Relaxed point defects in Be2Sn2AsP3 (C2)

Each is one defect in a periodic cell, named by the atoms that it adds and removes. Nearby atoms may have rearranged, and its site needn't be the most stable one. Unless it was free, the lattice is the bulk crystal's, which may come from another functional.

One interstitial Te atom (As6Be12P18Sn12Te, charge -2), loosely relaxed in r2SCAN:
49
Lattice="-3.7051 8.1886 -4.8901 3.7051 8.1886 4.8901 4.8297 0 -9.7909" pbc="T T T"
Be 1.703 8.255 -12.749
P 2.532 4.313 -11.544
P 2.385 9.64 -11.219
As 4.734 12.079 -9.856
As 4.823 6.559 -9.768
Sn 2.952 8.272 -9.174
Sn 2.955 13.793 -9.127
P 1.068 6.852 -8.289
P 1.079 12.4 -8.184
Be 5.425 11 -8.031
Be 5.554 5.514 -7.871
Te 2.218 2.816 -7.821
Be -0.627 8.186 -7.846
P 3.607 9.903 -7.406
P 3.598 15.37 -7.269
P 3.784 4.736 -7.05
Be 1.824 10.931 -6.765
Be 1.768 5.543 -6.686
P 6.281 6.881 -6.373
P 0.134 9.626 -6.365
P 0.018 4.199 -6.319
Sn 4.351 8.352 -5.53
Sn 6.53 10.328 -5.459
Sn 4.326 13.668 -5.487
Sn 4.277 2.931 -5.397
As 2.402 6.615 -4.863
As 2.433 1.131 -4.8
As 2.491 11.914 -4.837
Sn 0.558 2.841 -4.257
Sn 0.588 8.358 -4.226
Sn 0.594 13.579 -4.227
P -1.37 7.001 -3.389
P 4.105 9.101 -3.138
Be 3.057 5.503 -2.977
Be 2.918 10.885 -2.861
P 1.225 4.467 -2.453
P 1.26 15.255 -2.493
P 1.038 9.943 -2.327
Be -0.58 5.576 -1.949
Be -0.787 10.931 -1.854
Be 5.429 8.114 -1.759
P 3.764 6.786 -1.355
Sn 1.902 2.828 -0.648
Sn 1.843 8.261 -0.625
Sn 1.813 13.778 -0.533
As 0.258 0.976 -0.105
P 2.312 4.098 1.481
P 2.344 9.604 1.461
Be 3.186 8.126 2.93

One interstitial Te atom (As6Be12P18Sn12Te), loosely relaxed in r2SCAN:
49
Lattice="-3.7051 8.1886 -4.8901 3.7051 8.1886 4.8901 4.8297 0 -9.7909" pbc="T T T"
Be 1.702 8.279 -12.754
P 2.503 4.323 -11.477
P 2.418 9.623 -11.219
As 4.777 12.041 -9.771
Sn 3.64 3.319 -9.544
Sn 2.964 8.278 -9.168
Sn 2.966 13.765 -9.143
P 1.05 6.861 -8.315
Be 5.616 5.578 -7.87
Be 5.489 10.934 -7.927
Be -0.648 8.178 -7.827
P 3.657 9.899 -7.367
P 3.789 4.633 -7.29
P 3.582 15.375 -7.315
Be 1.735 5.418 -6.839
Be 1.834 10.947 -6.804
P 0.186 9.595 -6.39
P 6.306 6.939 -6.35
Sn 4.2 8.117 -5.687
Sn 4.235 2.844 -5.495
Sn 4.258 13.729 -5.509
As 2.334 6.461 -4.929
As 2.446 11.966 -4.87
As 2.394 1.079 -4.797
Sn 0.556 2.838 -4.26
Sn 0.582 8.299 -4.266
Sn 0.591 13.641 -4.146
P 4.759 4.168 -3.402
P -1.394 7.005 -3.42
P 3.987 8.864 -3.36
P -1.355 12.296 -3.382
Be 3.05 5.458 -2.984
Te 5.593 10.561 -2.919
Be 2.863 10.862 -2.949
P 1.207 4.455 -2.446
P 1.048 9.892 -2.359
P 1.216 15.334 -2.396
Be -0.606 5.62 -1.975
Be 5.389 8.013 -1.789
Be -0.749 10.92 -1.821
P 3.682 12.338 -1.469
P 3.735 6.73 -1.321
Sn 2.027 2.837 -0.664
Sn 1.861 8.283 -0.596
Sn 1.817 13.76 -0.531
As 0.166 1.153 -0.06
As 0.015 6.594 0.008
P 2.353 9.629 1.476
Be 3.129 8.27 2.982

One interstitial Te atom (As6Be12P18Sn12Te, charge +2), loosely relaxed in r2SCAN:
49
Lattice="-3.7051 8.1886 -4.8901 3.7051 8.1886 4.8901 4.8297 0 -9.7909" pbc="T T T"
Be 1.807 8.176 -12.771
P 2.558 4.151 -11.269
P 2.578 9.645 -11.328
Sn 2.983 2.577 -9.369
Sn 3.209 8.419 -9.251
Sn 3.023 13.694 -9.137
P 1.149 7.259 -8.536
P 1.101 12.327 -8.233
Be 5.819 5.716 -8.002
Be -0.644 8.292 -7.887
Be 5.532 10.931 -7.871
P 1.21 4.351 -7.528
Te 3.8 4.335 -7.306
P 3.7 9.917 -7.312
P 3.682 15.321 -7.346
Be 1.773 6.21 -6.883
Be 1.849 10.929 -6.737
P 6.287 6.893 -6.304
P 0.123 9.632 -6.349
Sn 4.293 8.226 -5.55
Sn 4.355 13.751 -5.489
Sn 4.394 2.581 -5.245
As 2.38 1.035 -4.914
As 2.415 6.582 -4.853
As 2.497 12.018 -4.867
Sn 0.527 8.264 -4.277
Sn 0.664 13.741 -4.305
Sn 0.603 2.666 -4.067
P 4.774 9.494 -3.46
P -1.335 6.846 -3.375
P -1.262 12.375 -3.433
Be 3.004 10.753 -3.061
Be 3.079 5.427 -2.995
P 1.167 9.856 -2.485
P 1.306 15.315 -2.458
P 1.252 4.419 -2.421
Be 5.536 8.13 -1.953
Be -0.575 5.45 -1.884
Be -0.596 10.995 -1.907
P 3.829 6.852 -1.505
P 3.451 11.932 -1.249
Sn 1.942 8.296 -0.665
Sn 1.919 2.829 -0.595
Sn 1.813 13.759 -0.561
As 0.142 1.026 -0.03
As 0.107 6.593 -0.041
As 0.021 11.984 0.021
P 2.342 9.516 1.523
Be 3.173 8.155 2.996

One interstitial Te atom (As6Be12P18Sn12Te, charge -1, atomic moments summing to 0.5 μB), loosely relaxed in r2SCAN:
49
Lattice="-3.7051 8.1886 -4.8901 3.7051 8.1886 4.8901 4.8297 0 -9.7909" pbc="T T T"
Be 1.694 8.23 -12.725
P 2.539 4.297 -11.591
P 2.403 9.63 -11.223
As 4.722 12.069 -9.874
As 4.797 6.531 -9.766
Sn 2.948 8.267 -9.166
Sn 2.953 13.776 -9.11
P 1.062 6.857 -8.283
P 1.077 12.387 -8.173
Be 5.418 10.988 -8.053
Te 2.229 3.102 -8.025
Be 5.541 5.486 -7.894
Be -0.635 8.189 -7.864
P 3.614 9.901 -7.396
P 3.599 15.341 -7.247
P 3.803 4.755 -6.932
Be 1.824 10.926 -6.757
Be 1.738 5.574 -6.652
P 6.236 6.861 -6.357
P 0.129 9.626 -6.384
P 0 4.211 -6.299
Sn 4.339 8.363 -5.507
Sn 6.58 10.306 -5.506
Sn 4.354 13.635 -5.472
Sn 4.294 2.881 -5.357
As 2.417 1.134 -4.829
As 2.389 6.646 -4.816
As 2.48 11.91 -4.832
Sn 0.547 2.839 -4.259
Sn 0.543 8.366 -4.237
Sn 0.603 13.585 -4.224
P -1.378 6.984 -3.377
P 4.292 9.244 -3.119
Be 3.055 5.49 -2.967
Be 2.908 10.904 -2.843
P 1.225 4.452 -2.456
P 1.247 15.264 -2.493
P 1.068 9.914 -2.332
Be -0.574 5.555 -1.956
Be -0.768 10.931 -1.878
Be 5.439 8.091 -1.739
P 3.754 6.778 -1.352
Sn 1.89 2.807 -0.661
Sn 1.82 8.229 -0.608
Sn 1.794 13.781 -0.529
As 0.266 0.934 -0.095
P 2.314 4.087 1.455
P 2.335 9.594 1.454
Be 3.157 8.108 2.923

One interstitial Te atom (As6Be12P18Sn12Te, charge +1, atomic moments summing to 0.5 μB), loosely relaxed in r2SCAN:
49
Lattice="-3.7051 8.1886 -4.8901 3.7051 8.1886 4.8901 4.8297 0 -9.7909" pbc="T T T"
Be 1.79 8.198 -12.771
P 2.555 4.141 -11.276
P 2.559 9.653 -11.328
As 4.78 11.982 -9.758
Sn 2.929 2.695 -9.265
Sn 3.157 8.386 -9.258
Sn 2.981 13.706 -9.122
P 1.19 7.122 -8.444
P 1.071 12.32 -8.246
Be 5.933 5.683 -8.031
Be -0.594 8.257 -7.892
Be 5.513 10.924 -7.877
P 1.033 4.305 -7.393
Te 3.98 4.5 -7.39
P 3.685 9.891 -7.327
P 3.678 15.323 -7.327
Be 2.044 5.993 -6.888
Be 1.83 10.909 -6.773
P 0.117 9.614 -6.358
P 6.317 6.904 -6.312
Sn 4.298 8.21 -5.548
Sn 4.367 13.729 -5.481
Sn 4.365 2.692 -5.349
As 2.407 1.074 -4.915
As 2.51 11.996 -4.927
As 2.424 6.561 -4.835
Sn 0.515 8.219 -4.299
Sn 0.74 13.745 -4.314
Sn 0.584 2.711 -4.1
P 4.767 9.484 -3.463
P -1.144 12.382 -3.46
P -1.367 6.848 -3.371
Be 2.999 10.749 -3.1
Be 3.081 5.442 -2.975
P 1.166 9.823 -2.527
P 1.308 15.351 -2.454
P 1.251 4.426 -2.417
Be -0.58 5.453 -1.879
Be 5.537 8.148 -1.937
Be -0.582 10.974 -1.918
P 3.844 6.863 -1.491
P 3.22 11.898 -1.216
Sn 1.946 8.312 -0.676
Sn 1.931 2.84 -0.59
Sn 1.716 13.777 -0.54
As 0.091 1.101 0.004
As 0.125 6.603 -0.047
P 2.343 9.527 1.525
Be 3.174 8.197 3.02
